Relaxed surfaces of AuAl2 (Fm-3m)

Miller indices refer to the conventional cell with roughly a = 6.0 Å. A slab's termination, or an adsorbate's site, needn't be the most stable one. Unless it was free, the lattice is the bulk crystal's, which may come from another functional.

A (110) slab (8 Al and 4 Au atoms), relaxed in RPBE:
12
Lattice="4.3133 0 0 0 6.0999 0 0 0 20.6899" pbc="T T F"
Au 0 0 7.121
Al 2.157 1.569 7.078
Al 2.157 4.53 7.078
Al 0 1.541 9.235
Al 0 4.559 9.235
Au 2.157 3.05 9.316
Au 0 0 11.374
Al 2.157 1.509 11.455
Al 2.157 4.591 11.455
Al 0 1.48 13.612
Au 2.157 3.05 13.569
Al 0 4.619 13.612

A (110) slab with O added as an adsorbate (16 Al, 8 Au and 1 O atoms), relaxed in RPBE with the first 12 atoms held:
25
Lattice="4.3133 6.0999 0 -4.3133 6.0999 0 0 0 20.6899" pbc="T T F"
Al -2.157 4.53 5.828
Al 2.157 4.53 5.828
Al -2.157 7.669 5.828
Al 2.157 7.669 5.828
Au 0 0 5.871
Au 0 6.1 5.871
Al 0 1.541 7.985
Al 0 4.559 7.985
Al 0 7.641 7.985
Al 0 10.659 7.985
Au -2.157 3.05 8.066
Au 2.157 3.05 8.066
Au 0 0 10.124
Au 0 6.1 10.111
Al -2.147 4.612 10.201
Al 2.147 4.612 10.201
Al -2.146 7.587 10.201
Al 2.146 7.587 10.201
Au -2.157 3.05 12.285
Au 2.157 3.05 12.285
Al 0 1.508 12.364
Al 0 4.652 12.437
Al 0 7.551 12.438
Al 0 10.697 12.365
O 0 6.101 13.413
